Relaxed structures: amorphous SiO2/HfO2 with an oxide layer of 75% U and 25% Ac

Each slab has the added oxide between SiO2 below and HfO2 above. Learned potentials melted, quenched and relaxed it. DFT then relaxed only its middle, for up to 12 steps.

A slab (Ac2Hf24O117Si24U6), relaxed in r2SCAN:
173
Lattice="10.5 0 0 0 10.5 0 0 0 30" pbc="T T F"
O 6.88 1.986 5.125
O 9.453 3.037 5.115
O 0.9 5.006 5.219
O 8.8 5.603 5.34
O 7.811 8.13 5.361
O 8.746 0.333 5.498
O 3.539 5.602 5.517
O 6.226 5.941 5.619
Si 8.409 1.913 5.701
Si 9.922 4.499 5.735
O 1.839 7.519 5.729
O 4.389 0.881 5.778
O 4.967 3.49 5.824
Si 5.539 1.998 6.048
Si 2.026 5.938 5.982
Si 7.684 6.596 5.962
O 10.185 8.838 6.048
O 2.057 10.131 6.03
Si 4.941 5.082 6.135
Si 8.664 9.329 6.109
Si 1.22 8.806 6.472
Si 3.386 0.126 6.819
O 8.416 2.32 7.272
O 10.035 4.465 7.364
O 3.985 9.291 7.505
O 5.978 1.661 7.594
O 1.813 5.718 7.583
O 7.998 6.759 7.576
O 8.048 9.364 7.629
O 4.933 5.23 7.739
O 3.024 1.074 8.063
O 1.264 8.725 8.094
O 1.68 3.224 8.161
Si 0.859 4.606 8.278
O 5.887 7.891 8.288
Si 7.259 2.281 8.388
Si 7.469 8.053 8.428
Si 4.512 8.521 8.806
Si 2.823 2.415 8.995
O 6.766 3.694 8.983
Si 5.339 4.48 9.101
O 4.136 3.37 9.331
O 7.831 1.301 9.525
O 3.462 7.492 9.451
Si 0.449 8.752 9.502
O 9.825 9.883 9.504
O 0.512 4.817 9.831
O 10.389 7.294 10.01
O 7.709 7.683 9.967
O 4.914 9.488 10.088
O 5.667 5.657 10.194
Si 9.021 0.552 10.347
O 2.27 2.008 10.477
O 10.179 1.666 10.633
O 1.59 9.014 10.65
Si 0.526 6.052 10.862
Si 6.763 6.691 10.88
Si 2.723 7.842 10.852
O 2.044 6.46 11.286
Si 1.019 1.87 11.494
O 7.808 5.788 11.692
Si 5.069 9.097 11.691
O 8.413 10.477 11.674
O 5.987 7.744 11.828
O 3.583 8.445 12.064
O 10.454 5.61 12.294
O 1.305 0.609 12.533
O 0.781 3.141 12.456
O 5.468 10.275 12.654
Si 10.432 4.272 13.238
O 8.807 3.987 13.346
Si 7.912 5.383 13.259
Ac 7.436 0.601 13.668
O 6.376 5.196 13.729
U 1.164 9.473 13.752
O 9.669 9.687 13.992
O 8.62 6.515 14.147
O 5.884 2.688 14.336
O 3.201 9.652 14.446
O 3.09 2.539 14.518
O 0.555 4.418 14.722
O 0.826 7.926 14.71
U 5.003 4.194 14.945
O 7.174 9.071 14.959
O 4.027 5.741 15.109
Hf 8.862 8.147 15.225
O 1.231 0.257 15.419
U 3.465 0.938 15.501
O 10.035 2.041 16.299
Ac 5.295 7.753 16.333
O 7.377 1.355 16.406
O 6.151 5.138 16.496
O 4.92 10.442 16.487
O 4.727 2.511 16.6
U 0.41 3.781 16.764
O 9.145 4.695 16.807
O 7.807 7.356 16.825
O 9.705 9.086 16.919
O 2.288 4.47 17.04
Hf 0.21 0.396 17.342
O 2.498 1.004 17.397
U 6.172 1.486 17.74
Hf 7.586 5.458 17.864
O 3.461 7.866 17.891
Hf 8.334 8.627 18.514
O 0.626 2.082 18.63
O 7.228 3.422 18.678
O 0.517 4.567 18.738
O 9.197 0.073 18.776
O 6.371 6.971 18.786
O 6.599 9.954 18.752
O 8.958 6.646 18.98
O 4.821 1.521 19.101
O 4.491 5.052 19.128
U 2.61 5.281 19.107
O 1.213 6.921 19.057
O 1.212 10.085 19.052
Hf 2.589 1.328 19.367
Hf 2.523 8.496 19.493
O 2.59 3.296 19.818
O 3.635 10.119 20.16
O 3.498 6.935 20.428
O 9.174 8.618 20.427
Hf 0.336 3.253 20.453
Hf 5.478 6.568 20.518
Hf 10.258 6.697 20.525
Hf 7.7 3.238 20.634
O 9.231 4.554 20.631
Hf 5.593 10.285 20.567
Hf 10.221 10.39 20.556
O 9.279 1.885 20.696
O 1.312 1.354 21.05
O 6.612 1.455 21.063
O 6.566 4.96 21.081
O 1.245 5.14 21.061
O 1.109 8.466 21.097
O 6.215 8.45 21.062
O 5.22 3.231 22.732
O 10.469 3.226 22.723
O 5.22 6.731 22.731
O 10.467 6.729 22.724
O 5.221 10.233 22.731
O 10.47 10.231 22.728
O 2.5 3.232 22.919
O 7.748 3.233 22.925
O 2.499 6.73 22.923
O 7.749 6.734 22.931
O 2.5 10.229 22.922
O 7.75 10.235 22.926
Hf 1.385 1.48 23.204
Hf 6.634 1.484 23.215
Hf 1.387 4.979 23.206
Hf 6.637 4.983 23.216
Hf 1.387 8.48 23.207
Hf 6.638 8.484 23.214
Hf 3.97 3.23 24.314
Hf 9.225 3.23 24.312
Hf 3.973 6.729 24.315
Hf 9.227 6.731 24.315
Hf 3.972 10.23 24.314
Hf 9.224 10.233 24.314
O 0.022 1.481 24.684
O 2.828 1.483 24.73
O 5.27 1.48 24.691
O 8.079 1.484 24.739
O 0.023 4.979 24.68
O 2.828 4.98 24.736
O 5.271 4.982 24.69
O 8.081 4.981 24.741
O 0.023 8.476 24.683
O 2.828 8.481 24.737
O 5.271 8.48 24.687
O 8.081 8.487 24.741

A slab (Ac2Hf24O117Si24U6), relaxed in r2SCAN:
173
Lattice="10.5 0 0 0 10.5 0 0 0 31" pbc="T T F"
O 8.882 0.385 5.284
O 0.942 1.291 5.377
O 3.593 0.827 5.511
O 0.524 9.231 5.506
O 6.196 0.616 5.596
O 0.556 6.672 5.738
Si 10.387 0.167 5.864
O 2.601 3.229 6.019
Si 7.65 1.052 6.129
Si 2.325 1.642 6.12
O 7.774 2.646 6.077
O 9.667 4.363 6.235
O 2.803 8.039 6.243
O 5.389 7.23 6.426
Si 1.197 8.036 6.359
Si 4.857 0.524 6.494
O 7.023 5.058 6.5
O 4.294 5.002 6.83
Si 0.125 5.529 6.804
Si 8.195 3.984 6.856
Si 5.708 5.776 7.087
Si 4.173 8.086 7.103
Si 2.924 4.26 7.234
O 4.696 9.592 7.196
O 10.269 0.291 7.474
O 1.544 5.079 7.464
O 7.701 0.554 7.681
O 2.305 1.253 7.723
O 4.858 1.587 7.752
O 9.619 6.216 7.898
O 0.794 8.129 7.956
O 8.791 8.791 8.378
Si 8.999 10.402 8.384
O 8.339 3.732 8.452
Si 3.509 1.893 8.63
O 3.242 3.494 8.639
O 3.883 7.493 8.597
Si 9.894 7.629 8.635
O 5.988 5.991 8.675
Si 4.836 6.67 9.652
O 9.46 0.327 9.872
Si 8.764 3.799 9.982
O 3.598 1.246 10.059
O 10.094 2.881 10.117
O 10.069 7.511 10.263
O 9.131 5.236 10.576
O 3.911 5.71 10.604
O 5.697 7.614 10.623
Si 10.136 1.434 10.839
O 7.582 3.246 10.931
O 1.281 5.556 10.881
O 1.202 1.257 11.232
Si 10.306 6.163 11.168
O 6.899 9.937 11.219
Si 2.783 0.901 11.388
O 2.834 9.818 11.6
Si 2.68 5.828 11.685
O 9.115 1.509 12.108
U 6.886 8.432 12.124
O 2.642 7.325 12.252
Si 7.84 2.504 12.362
O 3.646 1.698 12.532
O 6.465 1.685 12.608
O 10.121 6.258 12.792
Si 2.81 8.823 12.875
O 2.668 4.83 12.986
O 7.037 6.83 13.019
O 4.561 8.584 13.149
O 9.059 8.868 13.186
Si 5.061 2.035 13.313
O 8.256 3.517 13.57
O 5.104 3.636 13.603
O 1.231 8.849 13.563
O 0.463 1.437 13.754
O 6.72 9.525 14.126
O 3.046 10.064 14.182
U 10.052 7.883 14.407
Ac 0.072 4.043 14.459
O 5.028 1.163 14.695
Hf 3.595 4.306 14.737
Ac 7.011 5.229 15.048
U 5.015 9.538 14.965
U 1.341 0.605 15.096
O 2.38 2.82 15.226
O 3.234 6.081 15.547
O 0.517 6.679 15.461
O 5.505 7.378 15.701
O 8.37 7.859 15.792
O 5.14 4.182 16.13
O 9.105 5.067 16.06
O 8.201 0.124 16.227
O 0.388 9.392 16.181
O 0.04 1.822 16.387
O 3.445 8.644 16.407
Si 4.072 7.1 16.47
O 2.401 0.597 16.713
O 0.918 4.223 16.91
O 5.598 9.884 16.99
O 7.309 2.831 17.2
Hf 2.066 2.693 17.448
U 7.757 9.195 17.362
Hf 8.819 1.678 17.614
Hf 10.315 5.688 17.631
Hf 5.42 3.156 17.826
Si 0.336 9.162 17.823
O 3.393 4.031 18.003
O 4.209 6.74 18.019
O 10.131 7.714 18.038
Hf 3.806 10.088 18.019
O 4.247 1.555 18.091
O 9.747 10.225 18.375
O 7.398 7.895 18.649
O 1.738 9.34 18.609
O 7.504 0.378 18.782
O 9.024 5.16 19.01
O 1.486 2.01 19.118
O 1.465 5.691 19.186
O 5.53 4.393 19.346
O 9.181 2.369 19.441
Hf 3.799 5.366 19.386
O 3.994 9.252 19.707
U 8.721 7.419 20.648
Hf 2.236 9.043 20.634
Hf 8.522 0.654 20.655
Hf 8.791 4.004 20.676
O 10.457 8.328 20.729
Hf 1.337 1.948 21.045
O 2.938 4.146 20.964
O 2.893 7.119 20.951
Hf 1.335 5.473 21.131
O 7.346 5.966 21.058
O 7.643 9.216 21.097
O 2.759 0.446 21.166
O 10.43 0.63 21.169
O 7.481 2.319 21.224
O 0.233 3.675 21.246
O 9.854 5.898 21.284
O 4.851 2.199 22.332
O 4.868 5.7 22.289
O 4.855 9.197 22.359
O 8.23 0.467 22.802
O 8.296 4.104 22.767
O 8.276 7.492 22.827
O 2.372 9.041 22.834
Hf 3.907 0.467 22.897
O 2.382 2.282 22.903
Hf 3.903 3.941 22.877
O 2.376 5.703 22.944
Hf 3.904 7.43 22.925
Hf 6.794 2.215 23.168
Hf 6.793 5.718 23.168
Hf 6.794 9.216 23.171
O 5.904 0.466 23.793
O 10.379 2.206 23.825
O 5.905 3.966 23.786
O 10.378 5.712 23.827
O 5.903 7.466 23.795
O 10.378 9.21 23.836
Hf 9.316 0.464 24.541
Hf 9.317 3.964 24.528
Hf 9.316 7.464 24.537
O 2.956 0.462 24.714
O 2.958 3.966 24.713
O 2.96 7.464 24.724
Hf 1.629 2.211 24.761
Hf 1.63 5.712 24.763
Hf 1.631 9.21 24.767
O 8.102 2.214 24.887
O 8.1 5.708 24.883
O 8.099 9.21 24.894
O 0.59 0.464 25.61
O 0.591 3.959 25.601
O 0.589 7.458 25.608

A slab (Ac2Hf24O117Si24U6), relaxed in r2SCAN:
173
Lattice="10.5 0 0 0 10.5 0 0 0 30" pbc="T T F"
O 8.595 2.858 5.011
O 0.786 3.398 5.187
O 10.207 0.818 5.275
O 5.875 2.416 5.332
O 2.65 5.409 5.349
O 3.262 2.797 5.486
Si 10.053 2.413 5.613
O 3.583 8.041 5.559
O 1.741 9.798 5.551
O 4.184 0.282 5.771
Si 7.246 3.088 5.912
Si 2.167 3.931 5.891
Si 4.482 1.883 6.016
O 9.866 8.601 5.969
O 5.073 6.066 6.123
Si 3.209 9.513 6.147
Si 0.245 10.005 6.085
O 7.181 4.684 6.195
Si 3.532 6.531 6.163
O 7.477 7.368 6.161
Si 6.567 6.095 6.698
Si 8.673 8.107 6.993
O 10.048 2.59 7.223
O 7.49 2.323 7.321
O 2.063 4.099 7.525
O 4.572 2.184 7.606
O 2.935 6.519 7.684
O 3.147 9.309 7.749
O 0.291 10.341 7.676
O 8.343 9.506 7.788
Si 8.811 2.454 8.243
O 6.499 6.269 8.319
O 8.938 7.068 8.262
Si 2.335 5.307 8.596
Si 9.527 10.202 8.685
O 4.953 0.09 9.096
Si 4.931 1.702 9.091
O 8.98 1.148 9.199
O 8.948 3.708 9.239
Si 7.678 6.793 9.293
Si 3.755 9.518 9.261
O 1.04 5.868 9.367
O 3.449 4.847 9.642
O 6.299 2.238 9.8
O 9.752 9.345 10.008
O 3.753 2.208 10.067
O 6.915 7.932 10.121
O 4.371 8.334 10.182
O 2.512 10.091 10.15
O 8.159 5.805 10.462
Si 8.923 4.421 10.689
Si 0.842 6.014 10.978
Si 5.594 7.672 11.082
Si 3.673 5.278 11.187
O 10.37 4.747 11.342
O 5.022 6.132 11.255
O 0.168 7.395 11.392
O 6.886 10.438 11.413
Si 10.095 8.895 11.526
U 7.122 1.676 11.672
Si 3.718 2.371 11.673
O 8.049 3.459 11.668
O 2.302 6.01 11.675
Si 2.189 10.417 11.696
O 0.69 9.975 12.04
O 2.361 1.52 12.059
O 3.74 3.927 12.065
O 4.973 1.689 12.455
O 6.115 7.999 12.556
O 8.939 8.9 12.613
O 3.214 9.77 12.773
O 7.681 1.758 13.652
Hf 7.798 7.613 13.695
O 8.449 5.818 13.835
U 3.467 0.557 14.448
O 2.888 2.407 14.56
O 6.405 10.324 14.706
O 1.576 0.143 14.841
O 2.646 5.357 14.813
Si 7.516 0.971 15.07
O 1.508 8.023 15.072
O 4.274 9.056 15.228
O 0.001 3.903 15.337
O 6.651 7.752 15.334
O 9.317 7.824 15.263
O 8.98 0.423 15.486
Hf 10.469 9.468 15.538
Hf 9.496 5.683 15.595
Si 5.858 9.09 15.669
U 2.017 4.02 16.003
U 2.971 7.291 16.033
O 4.138 0.896 16.337
O 7.019 1.937 16.289
O 4.466 3.512 16.432
O 4.649 6.779 16.633
O 0.637 5.987 16.794
O 8.319 4.875 16.908
O 6.206 9.578 17.163
O 0.307 9.747 17.346
Ac 9.314 2.433 17.392
O 1.431 2.768 17.359
O 2.765 5.324 17.483
U 5.102 2.238 17.632
O 2.497 8.333 17.672
Ac 6.54 5.983 18.186
O 8.398 0.314 18.754
O 8.002 7.921 18.834
O 3.434 1.938 18.865
O 5.423 3.901 18.912
Hf 1.283 5.922 18.892
O 0.035 7.585 19.031
O 5.672 0.887 19.089
O 0.053 4.177 19.069
O 5.408 7.99 19.148
Hf 1.258 9.257 19.106
U 6.867 9.533 19.171
O 0.547 0.881 19.304
Hf 1.58 2.67 19.666
O 8.486 2.578 19.871
O 2.487 4.525 19.886
O 2.388 7.262 19.974
O 2.984 9.791 20.134
O 8.094 5.81 20.305
Hf 9.435 0.758 20.554
Hf 9.253 7.577 20.567
Hf 4.082 7.922 20.644
Hf 4.171 0.871 20.663
Hf 4.269 4.1 20.679
Hf 9.277 4.254 20.674
O 8.088 9.481 20.869
O 4.99 5.988 21.004
O 0.119 9.404 20.959
O 0.074 5.966 21.088
O 5.358 9.614 21.126
O 2.836 2.357 21.178
O 0.124 2.526 21.186
O 5.418 2.487 21.192
O 4.182 0.738 22.763
O 9.432 0.744 22.757
O 4.178 4.241 22.761
O 9.427 4.243 22.758
O 4.181 7.742 22.764
O 9.43 7.735 22.761
O 6.71 0.738 22.95
O 1.458 0.737 22.959
O 1.456 4.238 22.963
O 6.705 4.238 22.951
O 1.458 7.732 22.962
O 6.707 7.739 22.952
Hf 0.343 2.487 23.245
Hf 5.592 2.487 23.242
Hf 5.591 5.988 23.241
Hf 0.345 9.485 23.244
Hf 5.591 9.488 23.245
Hf 0.341 5.985 23.251
Hf 2.929 0.735 24.348
Hf 8.179 0.738 24.34
Hf 2.93 4.235 24.349
Hf 8.176 4.237 24.342
Hf 8.176 7.736 24.343
Hf 2.929 7.734 24.351
O 4.222 2.487 24.715
O 9.47 2.49 24.713
O 4.225 5.988 24.717
O 9.471 5.987 24.722
O 4.223 9.49 24.72
O 9.471 9.491 24.711
O 1.78 2.486 24.775
O 7.029 2.488 24.768
O 1.782 5.985 24.781
O 7.029 5.988 24.766
O 1.78 9.484 24.774
O 7.03 9.488 24.769

A slab (Ac2Hf24O117Si24U6), relaxed in r2SCAN:
173
Lattice="10.5 0 0 0 10.5 0 0 0 30" pbc="T T F"
O 8.186 3.61 5.033
O 2.804 2.815 5.052
O 5.684 2.677 5.199
O 4.209 0.537 5.263
O 9.304 6.249 5.289
O 7.726 0.898 5.417
O 0.268 4.088 5.373
O 0.856 7.983 5.474
Si 4.201 2.12 5.625
Si 7.235 2.443 5.707
Si 9.264 4.665 5.706
O 8.827 8.846 5.716
O 6.186 9.282 5.695
O 3.549 8.567 5.782
Si 1.425 3.113 5.943
Si 9.853 7.605 6.026
Si 4.667 9.713 6.083
Si 7.643 9.903 6.108
O 0.707 1.694 6.337
Si 2.077 8.446 6.458
O 1.689 9.894 7.062
O 4.124 2.274 7.23
O 7.365 2.613 7.33
O 1.978 3.761 7.329
O 8.797 4.752 7.261
Si 0.971 0.713 7.62
O 2.145 7.383 7.691
O 10.065 7.369 7.652
O 4.688 10.034 7.672
O 7.71 10.076 7.719
Si 2.926 2.761 8.197
Si 7.881 3.848 8.247
O 10.11 0.345 8.383
Si 6.173 10.091 8.546
O 1.993 1.491 8.627
Si 0.854 7.152 8.655
O 8.835 2.805 9.111
O 6.921 4.797 9.054
O 3.72 3.401 9.417
O 0.95 5.682 9.356
O 6.064 0.946 9.467
O 6.183 8.768 9.52
Si 9.41 1.345 9.63
O 0.623 8.177 9.875
O 8.584 0.167 10.38
Si 6.709 5.07 10.639
O 5.113 5.022 10.826
Si 1.11 5.198 10.899
Si 5.575 1.171 11.007
O 9.974 2.096 11.023
Si 3.935 3.88 10.993
O 7.052 6.622 10.979
Si 6.432 8.121 10.979
O 2.793 8.671 11.098
O 2.3 4.169 11.166
O 4.468 0.062 11.26
Si 1.315 8.115 11.332
O 7.716 4 11.382
O 4.894 2.57 11.466
O 10.214 4.664 11.481
Si 9.244 3.396 11.748
O 1.537 6.525 11.782
O 7.487 8.937 11.879
Si 8.096 10.451 11.932
O 6.829 1.031 12.046
O 5.129 8.165 11.982
Si 3.907 9.297 12.069
O 0.495 8.864 12.447
O 3.96 4.339 12.846
O 9.011 10.471 13.22
O 9.112 2.979 13.312
O 3.286 9.744 13.466
O 8.961 7.313 13.826
O 0.799 1.586 13.869
O 6.458 4.824 13.88
U 5.364 3.299 13.994
U 2.72 5.812 14.074
O 4.071 7.051 14.124
O 4.061 1.886 14.223
O 1.519 4.483 14.276
Ac 6.576 7.337 14.403
U 10.112 8.697 14.396
Si 9.898 2.127 14.472
O 1.114 7.033 14.533
Hf 2.366 0.686 14.577
O 5.787 9.877 14.625
O 0.979 9.748 15.146
O 6.569 2.358 15.325
O 8.888 1.232 15.465
O 4.215 4.437 15.53
O 10.253 3.147 15.717
O 8.023 9.14 15.672
U 6.686 0.253 15.997
Ac 0.138 5.537 16.381
O 9.98 7.864 16.433
O 2.244 1.149 16.474
O 2.707 6.218 16.545
O 8.348 4.541 16.678
O 7.124 6.719 16.706
Hf 8.723 2.651 17.036
O 4.901 0.927 17.146
O 1.88 3.962 17.428
U 3.677 4.872 17.532
Hf 8.341 8.203 17.542
O 6.306 9.182 17.597
O 7.338 1.204 17.693
O 5.551 4.512 17.985
Hf 1.656 1.934 18.122
O 10.164 2.235 18.349
Hf 7.413 5.383 18.25
O 9.385 6.436 18.587
O 3.596 2.716 18.811
O 9.009 9.588 18.778
O 4.166 6.748 18.91
U 5.356 1.138 19.033
O 8.203 3.656 19.047
O 4.083 9.915 19.101
O 7.069 7.151 19.297
Hf 5.494 8.328 19.276
O 1.66 0.505 19.51
O 1.559 5.765 19.638
O 6.134 2.299 20.151
O 1.192 3.056 20.198
O 6.516 9.947 20.185
Hf 9.666 3.024 20.265
Hf 10.367 6.648 20.317
Hf 3.053 6.601 20.616
O 1.61 8.121 20.644
Hf 2.708 9.854 20.647
Hf 8.47 9.942 20.601
Hf 3.022 3.018 20.761
O 3.874 1.194 21.117
O 9.321 1.222 21.082
O 3.907 4.766 21.099
O 9.729 4.895 21.1
O 4.246 8.278 21.095
O 9.41 8.259 21.168
O 2.866 3.008 22.801
O 8.117 3.016 22.804
O 2.871 6.514 22.8
O 8.119 6.513 22.805
O 2.869 10.019 22.804
O 8.12 10.013 22.805
O 0.144 3.014 23
O 5.395 3.011 22.998
O 0.147 6.512 22.994
O 5.397 6.514 23.001
O 0.146 10.013 23.002
O 5.399 10.014 22.995
Hf 4.28 1.262 23.288
Hf 9.533 1.263 23.288
Hf 4.284 4.762 23.284
Hf 9.531 4.763 23.288
Hf 4.285 8.264 23.286
Hf 9.533 8.262 23.289
Hf 1.618 3.012 24.387
Hf 6.865 3.012 24.388
Hf 1.619 6.511 24.383
Hf 6.869 6.512 24.391
Hf 1.619 10.013 24.39
Hf 6.868 10.013 24.388
O 0.47 1.263 24.816
O 2.912 1.264 24.764
O 5.719 1.262 24.814
O 8.16 1.265 24.759
O 0.472 4.765 24.813
O 2.913 4.762 24.754
O 5.721 4.763 24.813
O 8.162 4.764 24.763
O 0.472 8.26 24.814
O 2.913 8.264 24.756
O 5.722 8.266 24.816
O 8.163 8.263 24.761

A slab (Ac2Hf24O117Si24U6), relaxed in r2SCAN:
173
Lattice="10.5 0 0 0 10.5 0 0 0 30" pbc="T T F"
O 7.322 1.73 5.059
O 6.641 9.567 5.139
O 9.236 10.458 5.168
O 7.495 7.1 5.325
O 0.609 8.67 5.284
O 7.77 4.581 5.377
O 1.306 0.767 5.527
Si 7.697 0.242 5.611
O 10.034 6.24 5.59
O 4.83 7.526 5.726
O 2.22 6.694 5.784
Si 0.179 10.134 5.822
Si 6.352 8.117 5.871
O 3.028 2.708 5.998
Si 7.357 3.101 5.965
Si 8.454 5.959 5.967
O 4.219 4.967 6.087
Si 0.727 7.261 6.084
Si 3.73 6.478 6.351
O 5.844 3.1 6.583
Si 1.938 1.7 6.699
Si 4.263 3.494 6.754
O 8.655 2.882 6.894
O 7.672 0.173 7.245
O 0.671 2.4 7.5
O 6.643 8.289 7.453
O 0.143 10.117 7.452
O 8.443 6.073 7.6
O 0.541 7.594 7.685
O 2.887 0.908 7.786
O 3.634 6.554 7.949
Si 9.725 2.888 8.081
O 3.903 3.24 8.346
Si 7.491 9.409 8.254
Si 0.024 8.908 8.533
O 10.012 4.357 8.716
O 8.906 8.81 8.843
Si 3.552 1.761 9.05
Si 8.926 5.502 9.006
O 9.249 2.106 9.432
Si 3.315 6.482 9.524
O 4.871 0.986 9.59
O 7.505 4.951 9.61
O 6.845 9.873 9.614
O 0.872 9.274 9.801
O 1.874 5.764 9.854
O 9.785 6.538 9.951
O 3.199 8.013 10.098
O 4.51 5.671 10.203
O 2.583 1.784 10.369
Si 6.088 0.501 10.531
O 6.438 7.401 10.673
O 7.113 1.71 10.765
Si 0.658 6.173 10.842
Si 1.949 8.697 10.871
Si 8.659 2.17 10.968
U 6.25 5.148 11.255
O 5.241 3.365 11.575
O 1.123 7.52 11.633
U 7.738 8.359 11.572
O 8.499 3.658 11.726
O 2.394 9.96 11.726
O 6 10.027 11.817
Si 2.618 1.054 11.852
O 9.47 1.233 11.944
O 0.198 5.066 11.909
O 8.244 6.171 12.059
O 9.164 9.208 12.342
O 4.114 1.257 12.527
Si 9.207 4.915 12.552
O 1.569 1.653 12.925
O 5.652 5.622 12.876
Si 4.597 2.809 12.962
O 3.232 3.59 13.318
O 6.924 8.182 13.421
O 4.03 8.883 13.832
Hf 9.346 0.531 13.855
O 7.183 0.332 14.102
Si 2.114 2.694 14.143
O 5.649 2.696 14.131
O 9.095 5 14.129
U 5.529 9.795 14.164
O 8.593 2.321 14.519
O 0.882 3.627 14.556
O 9.104 9.329 15.05
O 2.843 1.922 15.32
O 0.052 0.906 15.387
Hf 6.84 2.15 15.622
O 2.343 7.03 15.636
Ac 8.046 7.09 15.61
U 9.77 3.704 15.909
O 5.819 8.405 15.867
O 5.614 0.487 16.065
O 7.357 4.086 16.097
O 9.799 5.482 16.598
O 4.567 5.555 16.674
U 3.651 7.376 16.831
Hf 9.601 10.275 16.754
O 3.636 9.393 16.857
O 8.277 1.383 17.017
O 0.334 2.918 17.284
O 0.86 9.427 17.296
Ac 2.54 1.237 17.529
O 8.036 8.973 17.492
O 6.016 2.577 17.619
Hf 5.729 9.68 17.618
O 6.965 6.149 17.683
U 6.047 4.525 17.874
O 5.006 7.867 18.485
O 2.212 7.41 18.63
O 4.533 0.412 18.742
O 3.992 3.868 18.742
Si 1.166 8.619 18.664
O 9.665 0.327 18.923
O 8.1 3.739 18.92
Hf 8.123 1.715 19.096
O 10.249 7.786 19.109
O 6.958 10.424 19.356
Hf 8.432 8.88 19.555
O 1.532 9.733 19.781
O 1.68 2.11 19.968
O 6.229 5.259 20.064
O 1.419 5.051 20.194
O 7.121 7.765 20.333
Hf 3.005 3.819 20.379
O 6.704 2.235 20.525
Hf 5.227 7.271 20.506
Hf 5.29 0.632 20.561
Hf 0.396 0.724 20.588
Hf 0.374 6.522 20.612
Hf 7.552 4.098 20.812
O 9.299 2.06 20.888
O 9.216 5.582 21.038
O 4.571 9.168 21.028
O 4.088 2.141 21.099
O 3.958 5.702 21.076
O 9.522 9.382 21.123
O 0.273 0.397 22.7
O 5.522 0.397 22.69
O 0.272 3.895 22.697
O 5.52 3.9 22.69
O 0.274 7.401 22.696
O 5.522 7.397 22.688
O 2.995 0.401 22.883
O 8.248 0.398 22.89
O 2.991 3.898 22.882
O 8.246 3.899 22.89
O 2.996 7.399 22.89
O 8.244 7.401 22.884
Hf 9.363 2.149 23.181
Hf 4.111 2.15 23.169
Hf 4.109 5.648 23.171
Hf 9.359 5.651 23.175
Hf 9.363 9.148 23.18
Hf 4.111 9.15 23.169
Hf 1.53 0.398 24.281
Hf 6.775 0.397 24.276
Hf 1.525 3.897 24.279
Hf 6.772 3.898 24.276
Hf 1.525 7.398 24.28
Hf 6.772 7.398 24.275
O 5.479 2.151 24.643
O 5.475 5.649 24.647
O 0.227 5.652 24.648
O 5.479 9.149 24.644
O 0.231 2.15 24.657
O 2.675 2.148 24.698
O 7.92 2.148 24.702
O 2.669 5.644 24.7
O 7.917 5.651 24.699
O 0.233 9.147 24.655
O 7.921 9.146 24.703
O 2.675 9.152 24.699
